Relaxed structures: P63/mmc Nd(0001) on P-6m2 WC(11-20)

7 cells of Nd(0001) on 6 of WC(11-20), with [41-50] along [1-103]; the film is strained by +3.0% and +0.5% in the plane and −2.3% along its normal. The learned potential PET-MAD placed the film on the substrate, for up to three pairs of terminations. DFT then relaxed up to 6 Å on each side of the interface, with the rest of the substrate held and the rest of the film rigid, and the same atoms of each slab alone.

The interface (C48Nd28W48), relaxed in r2SCAN+rVV10:
124
Lattice="8.4986 5.0315 0 -8.4986 5.0315 0 0 0 34.56" pbc="T T F"
C -1.415 0.961 6.832
C 1.417 0.961 6.832
W -2.833 2.423 6.799
W 0 2.423 6.799
W 2.833 2.423 6.799
C -4.248 5.992 6.832
C -1.416 5.992 6.832
C 1.417 5.992 6.832
C 4.25 5.992 6.832
W -2.833 7.454 6.799
W 0 7.454 6.799
W 2.833 7.454 6.799
W 0.001 0.006 8.096
C -4.25 3.365 8.127
C -1.417 3.365 8.127
C 1.415 3.365 8.127
C 4.248 3.365 8.127
W -5.665 5.037 8.096
W -2.832 5.037 8.096
W 0.001 5.037 8.096
W 2.834 5.037 8.096
W 5.667 5.038 8.096
C -1.417 8.396 8.127
C 1.415 8.396 8.127
W -2.833 2.526 9.597
W 0 2.526 9.597
W 2.833 2.526 9.597
C -7.084 5.867 9.597
C -4.251 5.867 9.597
C -1.418 5.867 9.597
C 1.415 5.867 9.597
C 4.248 5.867 9.597
C 7.08 5.867 9.597
W -2.833 7.557 9.597
W 0 7.557 9.597
W 2.833 7.557 9.597
W 0.001 0 11.041
C -4.252 3.351 11.046
C -1.419 3.351 11.046
C 1.414 3.351 11.046
C 4.247 3.351 11.046
W -5.665 5.031 11.041
W -2.832 5.031 11.041
W 0.001 5.031 11.041
W 2.834 5.031 11.041
W 5.667 5.031 11.041
C -1.419 8.382 11.046
C 1.414 8.382 11.046
C -1.417 0.844 12.486
C 1.415 0.843 12.487
W -2.834 2.516 12.508
W -0.002 2.518 12.505
W 2.831 2.517 12.504
C -4.249 5.869 12.491
C -1.415 5.869 12.494
C 1.42 5.872 12.494
C 4.246 5.873 12.491
W -2.833 7.546 12.501
W 0.001 7.545 12.504
W 2.833 7.549 12.51
W -0.002 0.005 13.931
C 4.25 3.353 13.945
W -5.667 5.032 13.932
W -2.831 5.027 13.948
W -0.002 5.035 13.946
W 2.834 5.042 13.943
W 5.666 5.041 13.93
C -1.416 8.377 13.949
C -4.25 3.348 13.972
C -1.418 3.35 13.97
C 1.411 3.356 13.957
C 1.419 8.379 13.962
C -1.415 0.853 15.381
C 1.389 0.857 15.377
W -0.006 2.531 15.449
W 2.831 2.52 15.437
C -4.242 5.872 15.394
C -1.412 5.852 15.427
C 1.417 5.885 15.414
C 4.258 5.899 15.397
W -2.831 7.528 15.419
W -0.001 7.537 15.432
W -2.83 2.53 15.452
W 2.834 7.556 15.474
C 1.44 3.485 16.743
C 4.241 3.472 16.68
W 5.685 4.939 16.733
W -5.691 5.028 16.717
C -4.258 3.442 16.827
W -2.851 4.972 16.822
W 0.021 4.989 16.813
W 2.851 4.997 16.779
C -1.449 8.431 16.782
C 1.393 8.491 16.811
W -0.021 10.008 16.754
C -1.389 3.401 16.945
Nd -2.977 1.91 18.625
Nd 0.834 2.08 18.648
Nd -3.951 7.3 18.713
Nd -0.244 7.477 18.708
Nd -5.494 3.764 19.207
Nd -1.524 4.547 19.661
Nd 2.221 5.156 19.661
Nd 7.81 5.154 21.543
Nd -5.579 6.066 22.008
Nd -3.297 2.928 22.13
Nd 4.254 4.471 22.182
Nd -1.999 6.716 22.172
Nd 1.568 7.328 22.186
Nd 0.477 3.647 22.255
Nd 0.745 1.627 25.009
Nd -5.326 3.783 25.009
Nd -1.684 4.502 25.009
Nd 1.959 5.221 25.009
Nd 5.601 5.939 25.009
Nd -4.112 7.377 25.009
Nd -0.47 8.096 25.009
Nd -3.345 3.07 27.772
Nd 0.297 3.788 27.772
Nd 3.94 4.507 27.772
Nd 7.582 5.226 27.772
Nd -5.773 5.945 27.772
Nd -2.131 6.663 27.772
Nd 1.511 7.382 27.772

The strained slab of P63/mmc Nd(0001) alone (Nd28), relaxed in r2SCAN+rVV10:
28
Lattice="8.4986 5.0315 0 -8.4986 5.0315 0 0 0 21.6" pbc="T T F"
Nd -0.614 0.89 6.444
Nd -3.044 3.771 6.447
Nd 0.595 4.483 6.439
Nd 4.24 5.201 6.442
Nd -5.474 6.645 6.45
Nd -1.833 7.362 6.443
Nd 1.817 8.085 6.435
Nd -0.958 3.036 9.233
Nd 2.682 3.761 9.242
Nd 6.327 4.475 9.235
Nd -7.027 5.192 9.236
Nd -3.382 5.916 9.248
Nd 0.257 6.635 9.235
Nd 3.899 7.352 9.229
Nd -0.586 0.873 12.302
Nd -3.014 3.748 12.302
Nd 0.628 4.467 12.302
Nd 4.271 5.185 12.302
Nd -5.442 6.623 12.302
Nd -1.8 7.342 12.302
Nd 1.842 8.061 12.302
Nd -1.033 3.034 15.065
Nd 2.61 3.753 15.065
Nd 6.252 4.472 15.065
Nd -7.103 5.191 15.065
Nd -3.461 5.91 15.065
Nd 0.181 6.628 15.065
Nd 3.824 7.347 15.065
